Relaxed structures from a DFT study of an adlayer of OH on Si-terminated ZrSi2(021) (axes c < a < b)

They can include metastable forms and reference structures, such as a clean host or a free molecule. Learned potentials proposed many of the starting structures, and made any amorphous part.

A slab (H8O8Si36Zr18), relaxed in rev-vdW-DF2 with the first 30 atoms held:
70
Lattice="9.9472 0 0 -3.7619 9.2084 0 0 0 25" pbc="T T F"
Si 2.498 0.55 6
Si 4.559 3.619 6
Si 6.621 6.689 6
Si 7.399 1.712 6.352
Si -0.487 4.781 6.352
Si 1.575 7.851 6.352
Zr 9.669 0.187 7.045
Zr 1.783 3.256 7.045
Zr 3.845 6.326 7.045
Zr 4.782 1.242 7.301
Zr 6.844 4.311 7.301
Zr -1.041 7.381 7.301
Si -0.833 2.787 7.994
Si 1.229 5.856 7.994
Si 3.291 8.926 7.994
Si 2.007 0.879 8.345
Si 4.068 3.949 8.345
Si 6.13 7.018 8.345
Si 5.917 2.707 9.291
Si -1.969 5.777 9.291
Si 0.093 8.846 9.291
Si 8.756 0.8 9.642
Si 0.871 3.869 9.642
Si 2.932 6.939 9.642
Zr 3.141 2.345 10.335
Zr 5.202 5.414 10.335
Zr -2.683 8.484 10.335
Zr 6.14 0.33 10.591
Zr 8.202 3.4 10.591
Zr 0.316 6.469 10.591
Si 0.506 1.901 11.261
Si 2.553 4.951 11.266
Si 4.606 8.017 11.256
Si 5.448 3.004 11.637
Si -2.404 6.082 11.632
Si -0.356 9.134 11.631
Si 7.302 1.798 12.611
Si 1.474 7.916 12.604
Si -0.649 4.875 12.675
Si 2.3 2.939 12.961
Si 4.268 5.938 13.003
Si -3.547 9.077 12.953
Zr 4.603 1.338 13.575
Zr 6.631 4.436 13.573
Zr -1.21 7.493 13.624
Zr -0.332 2.466 13.926
Zr 1.662 5.527 13.889
Zr 3.766 8.643 13.943
Si 2.003 0.891 14.302
Si 6.029 7.003 14.255
Si 3.886 3.991 14.603
Si 1.316 8.046 15.067
Si 6.553 2.26 15.241
O 8.103 1.322 15.425
O 0.058 4.393 15.456
O 1.03 1.579 15.648
O 5.148 7.657 15.631
Si -1.679 5.009 15.671
O -1.369 6.689 15.824
H 1.598 2.225 16.119
H 5.71 8.151 16.256
H 8.346 1.168 16.36
H 0.395 4.197 16.355
H -0.653 7.064 16.419
O 0.739 8.026 16.718
O 6.372 2.373 16.951
H 0.625 8.905 17.121
H 5.494 2.738 17.167
O -1.779 4.533 17.269
H 7.522 3.804 17.406

A slab (H10O10Si36Zr18), relaxed in rev-vdW-DF2 with the first 30 atoms held:
74
Lattice="9.9472 0 0 -3.7619 9.2084 0 0 0 25" pbc="T T F"
Si 2.498 0.55 6
Si 4.559 3.619 6
Si 6.621 6.689 6
Si 7.399 1.712 6.352
Si -0.487 4.781 6.352
Si 1.575 7.851 6.352
Zr 9.669 0.187 7.045
Zr 1.783 3.256 7.045
Zr 3.845 6.326 7.045
Zr 4.782 1.242 7.301
Zr 6.844 4.311 7.301
Zr -1.041 7.381 7.301
Si -0.833 2.787 7.994
Si 1.229 5.856 7.994
Si 3.291 8.926 7.994
Si 2.007 0.879 8.345
Si 4.068 3.949 8.345
Si 6.13 7.018 8.345
Si 5.917 2.707 9.291
Si -1.969 5.777 9.291
Si 0.093 8.846 9.291
Si 8.756 0.8 9.642
Si 0.871 3.869 9.642
Si 2.932 6.939 9.642
Zr 3.141 2.345 10.335
Zr 5.202 5.414 10.335
Zr -2.683 8.484 10.335
Zr 6.14 0.33 10.591
Zr 8.202 3.4 10.591
Zr 0.316 6.469 10.591
Si 2.548 4.954 11.223
Si 4.618 8.038 11.231
Si 0.498 1.893 11.253
Si 5.484 2.986 11.642
Si -2.397 6.066 11.635
Si -0.351 9.145 11.63
Si 1.502 7.895 12.563
Si 7.273 1.812 12.677
Si -0.636 4.859 12.661
Si 2.27 2.912 12.943
Si 4.316 6.008 12.932
Si -3.523 9.072 12.958
Zr 4.614 1.306 13.613
Zr -1.18 7.5 13.591
Zr 6.689 4.408 13.702
Zr -0.315 2.461 13.912
Zr 1.692 5.509 13.859
Zr 3.795 8.621 13.888
Si 2.012 0.885 14.313
Si 4.032 4.01 14.283
Si 6.063 6.995 14.269
Si 1.413 7.97 15.003
O 7.967 1.26 15.45
O 0.123 4.481 15.438
O 0.95 1.512 15.653
Si 6.739 2.561 15.687
O 3.026 4.591 15.66
Si -1.556 5.183 15.744
O 5.151 7.621 15.653
O -1.284 6.87 15.782
O 5.269 1.605 15.952
H 1.44 2.128 16.23
H 4.578 2.24 16.236
H 3.482 5.297 16.161
H 8.38 1.024 16.305
H 0.566 4.38 16.307
H 5.719 8.107 16.282
H -0.569 7.268 16.374
O 0.854 8.067 16.663
H 0.859 9.001 16.95
O 7.077 2.715 17.374
O -1.518 4.946 17.394
H 7.926 4.153 17.688
H 6.537 2.137 17.938

A slab (H10O10Si36Zr18), relaxed in rev-vdW-DF2 with the first 30 atoms held:
74
Lattice="9.9472 0 0 -3.7619 9.2084 0 0 0 25" pbc="T T F"
Si 2.498 0.55 6
Si 4.559 3.619 6
Si 6.621 6.689 6
Si 7.399 1.712 6.352
Si -0.487 4.781 6.352
Si 1.575 7.851 6.352
Zr 9.669 0.187 7.045
Zr 1.783 3.256 7.045
Zr 3.845 6.326 7.045
Zr 4.782 1.242 7.301
Zr 6.844 4.311 7.301
Zr -1.041 7.381 7.301
Si -0.833 2.787 7.994
Si 1.229 5.856 7.994
Si 3.291 8.926 7.994
Si 2.007 0.879 8.345
Si 4.068 3.949 8.345
Si 6.13 7.018 8.345
Si 5.917 2.707 9.291
Si -1.969 5.777 9.291
Si 0.093 8.846 9.291
Si 8.756 0.8 9.642
Si 0.871 3.869 9.642
Si 2.932 6.939 9.642
Zr 3.141 2.345 10.335
Zr 5.202 5.414 10.335
Zr -2.683 8.484 10.335
Zr 6.14 0.33 10.591
Zr 8.202 3.4 10.591
Zr 0.316 6.469 10.591
Si 2.549 4.955 11.224
Si 4.618 8.039 11.232
Si 0.493 1.892 11.253
Si 5.487 2.985 11.637
Si -2.395 6.069 11.636
Si -0.354 9.143 11.631
Si 1.52 7.893 12.536
Si 7.272 1.814 12.681
Si -0.637 4.861 12.663
Si 2.274 2.913 12.95
Si 4.313 6.017 12.937
Si -3.535 9.07 12.952
Zr 4.608 1.313 13.609
Zr -1.171 7.501 13.608
Zr 6.676 4.409 13.703
Zr -0.317 2.459 13.92
Zr 1.69 5.514 13.865
Zr 3.793 8.63 13.889
Si 1.993 0.873 14.296
Si 4.035 4.015 14.284
Si 6.063 7 14.282
Si 1.366 7.993 14.961
O 0.144 4.456 15.418
O 7.955 1.324 15.488
O 0.974 1.502 15.657
Si 6.63 2.548 15.695
O 3.038 4.592 15.656
Si -1.547 5.131 15.732
O 5.157 7.669 15.663
O 5.158 1.673 15.848
O -1.288 6.827 15.82
H 1.504 2.076 16.242
H 3.521 5.277 16.158
H 5.737 8.227 16.216
H 0.579 4.309 16.285
H 5.078 0.836 16.388
H 8.318 1.069 16.361
H -0.609 7.222 16.427
O 0.863 8.352 16.68
H 1.482 7.931 17.304
O 6.955 2.632 17.4
O -1.489 4.823 17.374
H 7.938 4.021 17.624
H 6.141 2.735 17.921

A slab (H10O10Si36Zr18), relaxed in rev-vdW-DF2 with the first 30 atoms held:
74
Lattice="9.9472 0 0 -3.7619 9.2084 0 0 0 25" pbc="T T F"
Si 2.498 0.55 6
Si 4.559 3.619 6
Si 6.621 6.689 6
Si 7.399 1.712 6.352
Si -0.487 4.781 6.352
Si 1.575 7.851 6.352
Zr 9.669 0.187 7.045
Zr 1.783 3.256 7.045
Zr 3.845 6.326 7.045
Zr 4.782 1.242 7.301
Zr 6.844 4.311 7.301
Zr -1.041 7.381 7.301
Si -0.833 2.787 7.994
Si 1.229 5.856 7.994
Si 3.291 8.926 7.994
Si 2.007 0.879 8.345
Si 4.068 3.949 8.345
Si 6.13 7.018 8.345
Si 5.917 2.707 9.291
Si -1.969 5.777 9.291
Si 0.093 8.846 9.291
Si 8.756 0.8 9.642
Si 0.871 3.869 9.642
Si 2.932 6.939 9.642
Zr 3.141 2.345 10.335
Zr 5.202 5.414 10.335
Zr -2.683 8.484 10.335
Zr 6.14 0.33 10.591
Zr 8.202 3.4 10.591
Zr 0.316 6.469 10.591
Si 4.617 8.026 11.239
Si 0.493 1.891 11.253
Si 2.545 4.955 11.252
Si 5.489 2.995 11.613
Si -2.376 6.062 11.621
Si -0.352 9.119 11.637
Si 7.321 1.78 12.607
Si 1.497 7.888 12.6
Si -0.61 4.861 12.685
Si 2.259 2.937 12.936
Si 4.277 5.986 12.922
Si -3.556 9.072 12.939
Zr 4.598 1.365 13.55
Zr 6.657 4.432 13.57
Zr -1.241 7.48 13.618
Zr -0.343 2.449 13.923
Zr 1.697 5.525 13.942
Zr 3.787 8.619 13.917
Si 6.037 6.982 14.246
Si 1.993 0.887 14.299
Si 4.048 3.929 14.329
Si 6.502 2.255 15.25
Si 0.902 8.482 15.163
O 8.057 1.295 15.424
O 2.347 7.403 15.413
O 0.068 4.41 15.476
O 1.016 1.536 15.675
O 3.039 4.541 15.69
Si -1.691 4.961 15.671
O 5.181 7.671 15.657
O -1.404 6.646 15.855
H 1.561 2.186 16.16
H 3.566 5.169 16.222
H 5.784 8.256 16.155
H 8.3 1.169 16.363
H 0.401 4.187 16.37
H 2.59 7.353 16.36
H -0.76 7.003 16.516
O 0.526 8.311 16.856
O 6.368 2.353 16.976
H 5.441 2.465 17.245
H 0.019 9.073 17.185
O -1.777 4.469 17.273
H 7.485 3.775 17.41

A slab (H10O10Si36Zr18), relaxed in rev-vdW-DF2 with the first 30 atoms held:
74
Lattice="9.9472 0 0 -3.7619 9.2084 0 0 0 25" pbc="T T F"
Si 2.498 0.55 6
Si 4.559 3.619 6
Si 6.621 6.689 6
Si 7.399 1.712 6.352
Si -0.487 4.781 6.352
Si 1.575 7.851 6.352
Zr 9.669 0.187 7.045
Zr 1.783 3.256 7.045
Zr 3.845 6.326 7.045
Zr 4.782 1.242 7.301
Zr 6.844 4.311 7.301
Zr -1.041 7.381 7.301
Si -0.833 2.787 7.994
Si 1.229 5.856 7.994
Si 3.291 8.926 7.994
Si 2.007 0.879 8.345
Si 4.068 3.949 8.345
Si 6.13 7.018 8.345
Si 5.917 2.707 9.291
Si -1.969 5.777 9.291
Si 0.093 8.846 9.291
Si 8.756 0.8 9.642
Si 0.871 3.869 9.642
Si 2.932 6.939 9.642
Zr 3.141 2.345 10.335
Zr 5.202 5.414 10.335
Zr -2.683 8.484 10.335
Zr 6.14 0.33 10.591
Zr 8.202 3.4 10.591
Zr 0.316 6.469 10.591
Si 0.495 1.894 11.247
Si 2.552 4.958 11.229
Si 4.619 8.038 11.23
Si 5.486 2.99 11.639
Si -2.399 6.069 11.641
Si -0.351 9.144 11.631
Si 1.519 7.888 12.539
Si 7.27 1.822 12.678
Si -0.642 4.862 12.664
Si 2.275 2.909 12.932
Si 4.309 6.012 12.947
Si -3.529 9.071 12.96
Zr 4.616 1.311 13.607
Zr -1.164 7.501 13.609
Zr 6.662 4.424 13.727
Zr -0.313 2.463 13.913
Zr 1.681 5.503 13.87
Zr 3.79 8.629 13.874
Si 2 0.881 14.301
Si 4.025 3.992 14.285
Si 6.067 7.029 14.293
Si 1.378 7.982 14.968
O 7.998 1.311 15.45
O 0.116 4.451 15.42
O 1.021 1.576 15.642
O 5.2 7.808 15.641
Si 6.68 2.521 15.703
O 2.967 4.461 15.662
Si -1.562 5.146 15.745
O 5.196 1.666 15.849
O -1.286 6.835 15.815
H 1.572 2.196 16.158
H 8.411 0.967 16.27
H 0.549 4.29 16.284
H 3.438 5.023 16.303
H 4.914 7.178 16.326
H 5.1 0.828 16.387
H -0.62 7.24 16.429
O 0.861 8.362 16.679
H 1.458 7.936 17.321
O 7.016 2.597 17.403
O -1.503 4.848 17.389
H 7.965 4.02 17.634
H 6.203 2.686 17.928

A slab (H12O12Si36Zr18), relaxed in rev-vdW-DF2 with the first 30 atoms held:
78
Lattice="9.9472 0 0 -3.7619 9.2084 0 0 0 25" pbc="T T F"
Si 2.498 0.55 6
Si 4.559 3.619 6
Si 6.621 6.689 6
Si 7.399 1.712 6.352
Si -0.487 4.781 6.352
Si 1.575 7.851 6.352
Zr 9.669 0.187 7.045
Zr 1.783 3.256 7.045
Zr 3.845 6.326 7.045
Zr 4.782 1.242 7.301
Zr 6.844 4.311 7.301
Zr -1.041 7.381 7.301
Si -0.833 2.787 7.994
Si 1.229 5.856 7.994
Si 3.291 8.926 7.994
Si 2.007 0.879 8.345
Si 4.068 3.949 8.345
Si 6.13 7.018 8.345
Si 5.917 2.707 9.291
Si -1.969 5.777 9.291
Si 0.093 8.846 9.291
Si 8.756 0.8 9.642
Si 0.871 3.869 9.642
Si 2.932 6.939 9.642
Zr 3.141 2.345 10.335
Zr 5.202 5.414 10.335
Zr -2.683 8.484 10.335
Zr 6.14 0.33 10.591
Zr 8.202 3.4 10.591
Zr 0.316 6.469 10.591
Si 0.508 1.901 11.237
Si 4.619 8.018 11.244
Si 2.556 4.971 11.277
Si -2.412 6.046 11.62
Si -0.343 9.171 11.631
Si 5.471 3.011 11.654
Si 7.29 1.784 12.592
Si -0.618 4.779 12.646
Si 1.436 8.009 12.695
Si -3.547 9.061 12.861
Si 2.205 2.94 12.955
Si 4.294 5.983 12.982
Zr -1.223 7.454 13.485
Zr 6.644 4.477 13.646
Zr 4.594 1.413 13.692
Zr -0.377 2.353 13.926
Zr 1.676 5.632 13.897
Zr 3.808 8.644 13.884
Si 1.991 0.789 14.304
Si 6.145 7.09 14.273
Si 3.884 3.978 14.588
Si 6.638 2.338 15.244
O -0.218 6.194 15.285
O 8.07 1.248 15.414
O 2.35 7.653 15.539
Si -1.447 4.937 15.55
O 5.204 7.77 15.623
O 0.937 1.238 15.673
O 2.431 4.438 15.742
O 5.013 4.758 15.687
O -0.274 3.66 15.799
Si 1.278 9.092 15.914
H 0.64 3.958 16.038
H -0.078 6.846 16.054
H 5.759 8.437 16.076
H 8.405 1.2 16.333
H 1.359 1.883 16.273
H 2.968 7.464 16.279
H 5.379 4.137 16.369
H 2.817 4.932 16.491
H -0.859 8.563 16.498
O 0.027 8.251 16.776
O 6.508 2.798 16.902
O -1.843 5.395 17.112
O 5.901 0.264 17.377
H 6.199 2.015 17.423
H 7.465 4.771 17.503
H 1.681 9.078 18.14

A slab (H12O12Si36Zr18), relaxed in rev-vdW-DF2 with the first 30 atoms held:
78
Lattice="9.9472 0 0 -3.7619 9.2084 0 0 0 25" pbc="T T F"
Si 2.498 0.55 6
Si 4.559 3.619 6
Si 6.621 6.689 6
Si 7.399 1.712 6.352
Si -0.487 4.781 6.352
Si 1.575 7.851 6.352
Zr 9.669 0.187 7.045
Zr 1.783 3.256 7.045
Zr 3.845 6.326 7.045
Zr 4.782 1.242 7.301
Zr 6.844 4.311 7.301
Zr -1.041 7.381 7.301
Si -0.833 2.787 7.994
Si 1.229 5.856 7.994
Si 3.291 8.926 7.994
Si 2.007 0.879 8.345
Si 4.068 3.949 8.345
Si 6.13 7.018 8.345
Si 5.917 2.707 9.291
Si -1.969 5.777 9.291
Si 0.093 8.846 9.291
Si 8.756 0.8 9.642
Si 0.871 3.869 9.642
Si 2.932 6.939 9.642
Zr 3.141 2.345 10.335
Zr 5.202 5.414 10.335
Zr -2.683 8.484 10.335
Zr 6.14 0.33 10.591
Zr 8.202 3.4 10.591
Zr 0.316 6.469 10.591
Si 0.505 1.899 11.256
Si 2.553 4.964 11.318
Si 4.619 8.032 11.252
Si 5.472 2.977 11.612
Si -2.384 6.062 11.586
Si -0.328 9.171 11.625
Si 7.3 1.761 12.608
Si -0.579 4.783 12.635
Si 1.447 7.989 12.689
Si -3.556 9.051 12.922
Si 4.308 5.995 12.997
Si 2.265 2.969 13.081
Zr 6.678 4.447 13.463
Zr -1.239 7.475 13.465
Zr 4.609 1.386 13.641
Zr 3.8 8.606 13.947
Zr -0.379 2.385 13.98
Zr 1.63 5.631 14.027
Si 1.992 0.834 14.319
Si 6.146 7.018 14.308
Si 4.112 4.042 14.477
Si 6.592 2.449 15.239
O -0.46 6.266 15.24
O 8.001 1.277 15.412
Si -1.608 4.926 15.508
O 2.212 7.677 15.544
O 5.179 7.659 15.645
O 0.966 1.347 15.673
O -0.426 3.714 15.802
Si 1.198 9.11 15.93
H -0.266 6.852 16.042
H 0.501 4.184 16.073
O 1.665 5.005 16.08
H 1.361 2.034 16.243
O 4.167 4.428 16.163
H 4.849 6.921 16.198
H 8.361 1.136 16.312
H 2.414 7.097 16.313
H 2.506 4.627 16.43
H 4.878 3.903 16.611
H -0.943 8.645 16.65
O -0.05 8.275 16.79
O 6.367 2.85 16.888
O -2.123 5.42 17.02
O 5.805 0.344 17.373
H 6.128 2.024 17.389
H 7.254 4.735 17.419
H 1.641 9.13 18.152

A slab (H12O12Si36Zr18), relaxed in rev-vdW-DF2 with the first 30 atoms held:
78
Lattice="9.9472 0 0 -3.7619 9.2084 0 0 0 25" pbc="T T F"
Si 2.498 0.55 6
Si 4.559 3.619 6
Si 6.621 6.689 6
Si 7.399 1.712 6.352
Si -0.487 4.781 6.352
Si 1.575 7.851 6.352
Zr 9.669 0.187 7.045
Zr 1.783 3.256 7.045
Zr 3.845 6.326 7.045
Zr 4.782 1.242 7.301
Zr 6.844 4.311 7.301
Zr -1.041 7.381 7.301
Si -0.833 2.787 7.994
Si 1.229 5.856 7.994
Si 3.291 8.926 7.994
Si 2.007 0.879 8.345
Si 4.068 3.949 8.345
Si 6.13 7.018 8.345
Si 5.917 2.707 9.291
Si -1.969 5.777 9.291
Si 0.093 8.846 9.291
Si 8.756 0.8 9.642
Si 0.871 3.869 9.642
Si 2.932 6.939 9.642
Zr 3.141 2.345 10.335
Zr 5.202 5.414 10.335
Zr -2.683 8.484 10.335
Zr 6.14 0.33 10.591
Zr 8.202 3.4 10.591
Zr 0.316 6.469 10.591
Si 4.621 8.03 11.247
Si 0.503 1.893 11.25
Si 2.548 4.964 11.326
Si 5.471 2.978 11.613
Si -2.384 6.062 11.589
Si -0.336 9.163 11.625
Si 7.298 1.772 12.606
Si -0.572 4.784 12.628
Si 1.453 7.983 12.678
Si -3.547 9.056 12.901
Si 4.318 6.006 13.028
Si 2.263 2.962 13.101
Zr 6.671 4.452 13.47
Zr -1.241 7.465 13.478
Zr 4.605 1.363 13.624
Zr 3.816 8.635 13.924
Zr -0.384 2.397 13.991
Zr 1.63 5.655 14.02
Si 1.98 0.814 14.335
Si 6.15 7.021 14.328
Si 4.097 4.009 14.464
Si 6.558 2.475 15.235
O -0.394 6.231 15.221
O 7.959 1.301 15.417
Si -1.525 4.845 15.507
O 2.312 7.667 15.511
O 5.187 7.735 15.644
O 0.901 1.228 15.697
O -0.396 3.639 15.746
Si 1.26 9.087 15.902
H -0.201 6.807 16.028
H 5.731 8.373 16.148
O 4.022 4.198 16.172
O 1.692 5.044 16.215
H 8.312 1.268 16.33
H 1.199 1.95 16.285
H 0.91 4.393 16.254
H 2.787 7.31 16.293
H 2.554 4.598 16.48
H -0.878 8.616 16.533
H 4.78 3.755 16.634
O 0.007 8.269 16.761
O 6.315 2.841 16.892
O -2.033 5.387 17.007
O 5.889 0.287 17.348
H 6.121 1.998 17.383
H 7.261 4.772 17.391
H 1.695 9.09 18.121

A slab (H12O12Si36Zr18), relaxed in rev-vdW-DF2 with the first 30 atoms held:
78
Lattice="9.9472 0 0 -3.7619 9.2084 0 0 0 25" pbc="T T F"
Si 2.498 0.55 6
Si 4.559 3.619 6
Si 6.621 6.689 6
Si 7.399 1.712 6.352
Si -0.487 4.781 6.352
Si 1.575 7.851 6.352
Zr 9.669 0.187 7.045
Zr 1.783 3.256 7.045
Zr 3.845 6.326 7.045
Zr 4.782 1.242 7.301
Zr 6.844 4.311 7.301
Zr -1.041 7.381 7.301
Si -0.833 2.787 7.994
Si 1.229 5.856 7.994
Si 3.291 8.926 7.994
Si 2.007 0.879 8.345
Si 4.068 3.949 8.345
Si 6.13 7.018 8.345
Si 5.917 2.707 9.291
Si -1.969 5.777 9.291
Si 0.093 8.846 9.291
Si 8.756 0.8 9.642
Si 0.871 3.869 9.642
Si 2.932 6.939 9.642
Zr 3.141 2.345 10.335
Zr 5.202 5.414 10.335
Zr -2.683 8.484 10.335
Zr 6.14 0.33 10.591
Zr 8.202 3.4 10.591
Zr 0.316 6.469 10.591
Si 2.549 4.949 11.218
Si 0.474 1.878 11.276
Si 4.618 8.038 11.251
Si 5.536 2.996 11.61
Si -2.421 6.066 11.628
Si -0.392 9.114 11.594
Si 1.49 7.918 12.548
Si -0.622 4.901 12.638
Si 7.251 1.81 12.786
Si 4.314 6.003 12.909
Si 2.179 2.913 12.952
Si -3.572 9.115 13.046
Zr 4.542 1.338 13.454
Zr -1.262 7.515 13.563
Zr 6.658 4.411 13.686
Zr -0.385 2.559 13.945
Zr 1.716 5.578 13.895
Zr 3.717 8.584 13.975
Si 3.965 3.899 14.203
Si 6.033 6.973 14.298
Si 2.014 0.908 14.454
Si 0.832 8.384 15.066
O 2.329 7.338 15.319
O 0.302 4.736 15.5
O 3.12 4.562 15.622
Si -1.447 5.153 15.582
O 5.135 7.67 15.666
Si 5.706 1.724 15.785
O 6.261 3.338 15.909
O -1.474 6.817 15.897
O 7.091 0.723 15.958
O -0.652 2.014 16.031
O 1.807 1.023 16.13
H 7.978 1.217 16.108
H 3.723 5.161 16.106
H 5.655 8.314 16.187
H 0.9 1.38 16.341
H 0.727 4.454 16.336
H 2.538 7.323 16.275
H -0.805 7.306 16.481
H -0.846 2.709 16.69
H 6.834 3.612 16.667
O 0.486 8.205 16.752
O -1.639 4.486 17.18
H 0.552 9.082 17.216
O 4.928 1.536 17.3
H 4.045 1.953 17.268
H -1.744 5.134 17.898

A slab (H14O14Si36Zr18), relaxed in rev-vdW-DF2 with the first 30 atoms held:
82
Lattice="9.9472 0 0 -3.7619 9.2084 0 0 0 25" pbc="T T F"
Si 2.498 0.55 6
Si 4.559 3.619 6
Si 6.621 6.689 6
Si 7.399 1.712 6.352
Si -0.487 4.781 6.352
Si 1.575 7.851 6.352
Zr 9.669 0.187 7.045
Zr 1.783 3.256 7.045
Zr 3.845 6.326 7.045
Zr 4.782 1.242 7.301
Zr 6.844 4.311 7.301
Zr -1.041 7.381 7.301
Si -0.833 2.787 7.994
Si 1.229 5.856 7.994
Si 3.291 8.926 7.994
Si 2.007 0.879 8.345
Si 4.068 3.949 8.345
Si 6.13 7.018 8.345
Si 5.917 2.707 9.291
Si -1.969 5.777 9.291
Si 0.093 8.846 9.291
Si 8.756 0.8 9.642
Si 0.871 3.869 9.642
Si 2.932 6.939 9.642
Zr 3.141 2.345 10.335
Zr 5.202 5.414 10.335
Zr -2.683 8.484 10.335
Zr 6.14 0.33 10.591
Zr 8.202 3.4 10.591
Zr 0.316 6.469 10.591
Si 2.595 4.979 11.232
Si 0.532 1.931 11.283
Si 4.602 8.001 11.298
Si -2.424 6.106 11.608
Si 5.404 3.024 11.662
Si -0.357 9.177 11.676
Si 7.217 1.776 12.613
Si -0.733 4.862 12.688
Si 1.405 8.044 12.763
Si 2.217 3.01 12.87
Si 4.249 6.056 12.853
Si -3.581 8.946 12.988
Zr 6.506 4.521 13.542
Zr -1.205 7.438 13.622
Zr 1.692 5.542 13.736
Zr 4.527 1.497 13.784
Zr -0.45 2.501 13.914
Zr 3.739 8.666 13.973
Si 1.905 0.942 14.19
Si 6.217 6.982 14.614
Si 6.806 2.445 15.239
O 0.118 6.127 15.294
O 8.159 1.218 15.353
Si 4.505 4.481 15.478
O 1.011 1.539 15.576
O 2.938 5.331 15.565
O 5.02 7.688 15.647
O 3.789 2.906 15.735
O -2.34 7.375 15.692
Si -0.337 4.504 15.831
H 0.194 6.852 16.03
O 2.485 8.306 15.976
Si 4.84 0.088 16.063
H 1.483 2.242 16.077
H 8.532 1.027 16.237
H -2.127 6.53 16.187
H 2.367 4.891 16.268
H 2.496 7.389 16.32
H 4.737 7.07 16.358
H 4.059 2.495 16.588
H -0.893 8.235 16.689
O 0.073 8.102 16.835
O 6.853 2.811 16.937
O -1.532 5.025 16.922
O 0.959 4.212 16.966
H 7.787 4.28 17.109
O 4.866 5.012 17.064
H 5.72 4.646 17.359
O 4.969 1.052 17.505
H 6.284 2.194 17.463
H 0.758 4.512 17.871
H 4.643 0.582 18.293

A slab (H14O14Si36Zr18), relaxed in rev-vdW-DF2 with the first 30 atoms held:
82
Lattice="9.9472 0 0 -3.7619 9.2084 0 0 0 25" pbc="T T F"
Si 2.498 0.55 6
Si 4.559 3.619 6
Si 6.621 6.689 6
Si 7.399 1.712 6.352
Si -0.487 4.781 6.352
Si 1.575 7.851 6.352
Zr 9.669 0.187 7.045
Zr 1.783 3.256 7.045
Zr 3.845 6.326 7.045
Zr 4.782 1.242 7.301
Zr 6.844 4.311 7.301
Zr -1.041 7.381 7.301
Si -0.833 2.787 7.994
Si 1.229 5.856 7.994
Si 3.291 8.926 7.994
Si 2.007 0.879 8.345
Si 4.068 3.949 8.345
Si 6.13 7.018 8.345
Si 5.917 2.707 9.291
Si -1.969 5.777 9.291
Si 0.093 8.846 9.291
Si 8.756 0.8 9.642
Si 0.871 3.869 9.642
Si 2.932 6.939 9.642
Zr 3.141 2.345 10.335
Zr 5.202 5.414 10.335
Zr -2.683 8.484 10.335
Zr 6.14 0.33 10.591
Zr 8.202 3.4 10.591
Zr 0.316 6.469 10.591
Si 2.592 4.978 11.236
Si 0.533 1.927 11.283
Si 4.601 7.999 11.293
Si -2.425 6.104 11.61
Si 5.399 3.022 11.664
Si -0.356 9.17 11.676
Si 7.216 1.78 12.61
Si -0.728 4.866 12.687
Si 1.404 8.04 12.769
Si 2.214 3.008 12.867
Si 4.256 6.065 12.862
Si -3.581 8.953 12.968
Zr 6.506 4.507 13.543
Zr -1.223 7.441 13.629
Zr 4.525 1.484 13.785
Zr 1.704 5.539 13.754
Zr -0.45 2.507 13.906
Zr 3.752 8.68 13.964
Si 1.898 0.939 14.181
Si 6.202 6.94 14.584
Si 6.803 2.441 15.235
O 0.1 6.132 15.282
O 8.176 1.231 15.358
Si 4.503 4.463 15.534
O 1.005 1.531 15.576
O 2.951 5.315 15.589
O 4.967 7.602 15.611
O 3.769 2.865 15.671
O -2.405 7.392 15.722
Si -0.359 4.511 15.824
H 0.202 6.845 16.026
O 2.513 8.325 15.961
Si 4.855 0.071 16.065
H 1.478 2.238 16.069
H -2.175 6.545 16.211
H 8.531 1.171 16.267
H 2.368 4.893 16.291
H 2.669 7.452 16.379
H 5.352 8.044 16.391
H 3.996 2.464 16.541
H -0.872 8.226 16.708
O 0.092 8.082 16.843
O -1.551 5.051 16.91
O 6.879 2.76 16.95
O 0.93 4.213 16.963
H 7.757 4.324 17.108
O 4.85 4.775 17.157
H 5.666 4.303 17.412
O 4.973 1.036 17.506
H 6.29 2.139 17.452
H 0.731 4.526 17.865
H 4.653 0.564 18.295
